Relaxed crystal structures

ZrGeTe3 (Pnma), relaxed in r2SCAN:
{"group": "Pnma", "cell": {"a": 10.665, "b": 4.045, "c": 15.587}, "sites": [["Zr", "4c", 0.1543, 0.25, 0.0423], ["Ge", "4c", 0.0743, 0.25, 0.6348], ["Te", "4c", 0.0095, 0.25, 0.8842], ["Te", "4c", 0.1755, 0.25, 0.4723], ["Te", "4c", 0.2839, 0.25, 0.2059]]}

Tl2ZrTe3 (P21/m), relaxed in r2SCAN:
{"group": "P2_1/m", "cell": {"a": 8.516, "b": 4.229, "c": 11.471, "beta": 95.58}, "sites": [["Tl", "2e", 0.0661, 0.25, 0.1532], ["Tl", "2e", 0.7431, 0.25, 0.4958], ["Zr", "2e", 0.406, 0.25, 0.8307], ["Te", "2e", 0.1185, 0.25, 0.6883], ["Te", "2e", 0.4408, 0.25, 0.2944], ["Te", "2e", 0.6966, 0.25, 0.0125]]}

K2ZrTe3 (P21/m), relaxed in r2SCAN:
{"group": "P2_1/m", "cell": {"a": 8.559, "b": 4.321, "c": 11.554, "beta": 94.76}, "sites": [["K", "2e", 0.08, 0.25, 0.146], ["K", "2e", 0.7512, 0.25, 0.518], ["Zr", "2e", 0.4001, 0.25, 0.8269], ["Te", "2e", 0.1209, 0.25, 0.6908], ["Te", "2e", 0.4461, 0.25, 0.294], ["Te", "2e", 0.6908, 0.25, 0.0122]]}
